Relaxed crystal structures

Zn4InP5 (P-3m1), relaxed in r2SCAN+rVV10:
{"group": "P-3m1", "cell": {"a": 4.018, "c": 13.85}, "sites": [["Zn", "2c", 0, 0, 0.2872], ["Zn", "2d", "1/3", "2/3", 0.4341], ["In", "1a", 0, 0, 0], ["P", "1b", 0, 0, 0.5], ["P", "2d", "1/3", "2/3", 0.0954], ["P", "2d", "1/3", "2/3", 0.2561]]}

Zn4InP5 (Cmc21), relaxed in r2SCAN+rVV10:
{"group": "Cmc2_1", "cell": {"a": 19.121, "b": 5.583, "c": 6.873}, "sites": [["In", "4a", 0, 0.7357, 0.1], ["P", "4a", 0, 0.8328, 0.4719], ["Zn", "8b", 0.1032, 0.2398, 0.1411], ["P", "8b", 0.1229, 0.6225, 0.9571], ["Zn", "8b", 0.2088, 0.2731, 0.9085], ["P", "8b", 0.1907, 0.8868, 0.0948]]}

Zn4InP5 (P21/m), relaxed in r2SCAN+rVV10:
{"group": "P2_1/m", "cell": {"a": 7.652, "b": 4.085, "c": 12.715, "beta": 98.74}, "sites": [["Zn", "2e", 0.8659, 0.25, -0.0131], ["Zn", "2e", 0.3746, 0.25, 0.9715], ["P", "2e", 0.1599, 0.25, 0.106], ["P", "2e", 0.6484, 0.25, 0.1234], ["Zn", "2e", 0.9428, 0.25, 0.2259], ["Zn", "2e", 0.4216, 0.25, 0.2344], ["P", "2e", 0.4382, 0.75, 0.3292], ["P", "2e", 0.9729, 0.75, 0.3225], ["P", "2e", 0.2283, 0.75, 0.4308], ["In", "2e", 0.7395, 0.75, 0.4469]]}

Zn4InP5 (Pm), relaxed in r2SCAN+rVV10:
{"group": "Pm", "cell": {"a": 7.671, "b": 4.072, "c": 12.819, "beta": 98.89}, "sites": [["Zn", "1a", 0.863, 0, 0.995], ["Zn", "1a", 0.4152, 0, 0.9783], ["Zn", "1b", 0.157, 0.5, 0.0268], ["P", "1a", 0.1747, 0, 0.113], ["P", "1a", 0.6618, 0, 0.1189], ["Zn", "1a", 0.9684, 0, 0.2381], ["Zn", "1a", 0.4029, 0, 0.2572], ["Zn", "1b", 0.6124, 0.5, 0.1876], ["P", "1b", 0.4642, 0.5, 0.3491], ["P", "1b", 0.9794, 0.5, 0.3319], ["P", "1b", 0.2347, 0.5, 0.4404], ["Zn", "1b", 0.7598, 0.5, 0.4486], ["P", "1b", 0.8615, 0.5, 0.904], ["P", "1b", 0.3653, 0.5, 0.8852], ["In", "1b", 0.0693, 0.5, 0.7665], ["In", "1b", 0.5923, 0.5, 0.7609], ["P", "1a", 0.5599, 0, 0.6412], ["P", "1a", 0.0395, 0, 0.6476], ["P", "1a", 0.779, 0, 0.5457], ["Zn", "1a", 0.266, 0, 0.5359]]}

Zn4InP5 (P-1), relaxed in r2SCAN+rVV10:
{"group": "P-1", "cell": {"a": 7.597, "b": 8.176, "c": 12.806, "alpha": 90, "beta": 98.62, "gamma": 89.99}, "sites": [["Zn", "2i", 0.8662, 0.133, 0.9815], ["Zn", "2i", 0.868, 0.6312, 0.9882], ["Zn", "2i", 0.3754, 0.1281, 0.9768], ["Zn", "2i", 0.3705, 0.6286, 0.968], ["P", "2i", 0.1538, 0.1179, 0.1059], ["P", "2i", 0.1643, 0.6142, 0.1068], ["P", "2i", 0.6588, 0.1177, 0.1206], ["P", "2i", 0.6382, 0.6226, 0.1201], ["Zn", "2i", 0.948, 0.1239, 0.2372], ["In", "2i", 0.9425, 0.6268, 0.2446], ["In", "2i", 0.4307, 0.1288, 0.2512], ["Zn", "2i", 0.4228, 0.6259, 0.2439], ["P", "2i", 0.4521, 0.3921, 0.3514], ["P", "2i", 0.4513, 0.8621, 0.3481], ["P", "2i", 0.9697, 0.3603, 0.3425], ["P", "2i", 0.9715, 0.8904, 0.3455], ["P", "2i", 0.2306, 0.3745, 0.4467], ["P", "2i", 0.2359, 0.8746, 0.4469], ["Zn", "2i", 0.7446, 0.3753, 0.4567], ["Zn", "2i", 0.7391, 0.8754, 0.4563]]}

Zn4InP5 (Pnma), relaxed in r2SCAN+rVV10:
{"group": "Pnma", "cell": {"a": 25.146, "b": 4.085, "c": 7.653}, "sites": [["Zn", "4c", 0.9929, 0.25, 0.8703], ["Zn", "4c", 0.9862, 0.25, 0.3802], ["P", "4c", 0.0535, 0.25, 0.1315], ["P", "4c", 0.0612, 0.25, 0.6192], ["Zn", "4c", 0.1137, 0.25, 0.8853], ["Zn", "4c", 0.1165, 0.25, 0.364], ["P", "4c", 0.1636, 0.75, 0.3564], ["P", "4c", 0.1623, 0.75, 0.8915], ["P", "4c", 0.2152, 0.75, 0.1232], ["In", "4c", 0.2237, 0.75, 0.6243]]}

Zn4InP5 (Pca21), relaxed in r2SCAN+rVV10:
{"group": "Pca2_1", "cell": {"a": 5.394, "b": 39.278, "c": 6.867}, "sites": [["P", "4a", 0.1313, 0.0288, 0.0681], ["Zn", "4a", 0.5322, 0.021, 0.8826], ["P", "4a", 0.8686, 0.0639, 0.9315], ["Zn", "4a", 0.4677, 0.0717, 0.1171], ["P", "4a", 0.3683, 0.1215, 0.9315], ["Zn", "4a", 0.9677, 0.1137, 0.1172], ["P", "4a", 0.6309, 0.1565, 0.068], ["Zn", "4a", 0.0312, 0.1644, 0.8827], ["P", "4a", 0.1301, 0.2142, 0.0682], ["Zn", "4a", 0.5309, 0.2065, 0.8838], ["P", "4a", 0.8669, 0.2492, 0.9317], ["Zn", "4a", 0.4665, 0.2574, 0.1181], ["P", "4a", 0.3576, 0.3069, 0.9312], ["Zn", "4a", 0.9673, 0.2987, 0.1205], ["P", "4a", 0.6203, 0.3407, 0.0696], ["Zn", "4a", 0.0102, 0.3499, 0.8873], ["P", "4a", 0.0435, 0.4026, 0.0484], ["In", "4a", 0.5193, 0.4029, 0.9286], ["P", "4a", 0.5217, 0.4677, 0.0366], ["In", "4a", 0.0218, 0.4669, 0.9199]]}

Zn4InP5 (P2/m), relaxed in r2SCAN+rVV10:
{"group": "P2/m", "cell": {"a": 7.661, "b": 4.077, "c": 25.58, "beta": 98.51}, "sites": [["Zn", "2m", 0.0062, 0, 0.0588], ["Zn", "2m", 0.0206, 0, 0.5672], ["Zn", "2m", 0.3545, 0, 0.7127], ["Zn", "2m", 0.4312, 0, 0.9289], ["Zn", "2m", 0.4535, 0, 0.4319], ["Zn", "2n", 0.1676, 0.5, 0.3354], ["Zn", "2n", 0.2689, 0.5, 0.5349], ["Zn", "2n", 0.2951, 0.5, 0.0421], ["In", "2n", 0.1404, 0.5, 0.8253], ["In", "2n", 0.3254, 0.5, 0.1764], ["P", "2m", 0.1165, 0, 0.7652], ["P", "2m", 0.1434, 0, 0.2865], ["P", "2m", 0.2464, 0, 0.4905], ["P", "2m", 0.265, 0, 0.999], ["P", "2m", 0.355, 0, 0.2361], ["P", "2n", 0.0586, 0.5, 0.104], ["P", "2n", 0.0758, 0.5, 0.6118], ["P", "2n", 0.3306, 0.5, 0.666], ["P", "2n", 0.4392, 0.5, 0.8826], ["P", "2n", 0.4652, 0.5, 0.3873]]}

Zn4InP5 (Pm), no spin, relaxed in r2SCAN+rVV10:
{"group": "Pm", "cell": {"a": 7.658, "b": 4.078, "c": 12.81, "beta": 98.61}, "sites": [["Zn", "1a", 0.91, 0, 0.98], ["Zn", "1a", 0.358, 0, 0.9644], ["Zn", "1b", 0.6375, 0.5, 0.0296], ["P", "1a", 0.1759, 0, 0.0953], ["P", "1a", 0.6647, 0, 0.1183], ["Zn", "1a", 0.9381, 0, 0.2328], ["Zn", "1a", 0.4704, 0, 0.244], ["Zn", "1b", 0.2015, 0.5, 0.1806], ["P", "1b", 0.4594, 0.5, 0.3349], ["P", "1b", 0.9898, 0.5, 0.3253], ["P", "1b", 0.245, 0.5, 0.4352], ["Zn", "1b", 0.7575, 0.5, 0.437], ["P", "1b", 0.8528, 0.5, 0.8932], ["P", "1b", 0.3672, 0.5, 0.8742], ["In", "1b", 0.0664, 0.5, 0.7598], ["In", "1b", 0.5897, 0.5, 0.7483], ["P", "1a", 0.5621, 0, 0.6299], ["P", "1a", 0.0399, 0, 0.6393], ["P", "1a", 0.7808, 0, 0.5345], ["Zn", "1a", 0.2699, 0, 0.5284]]}
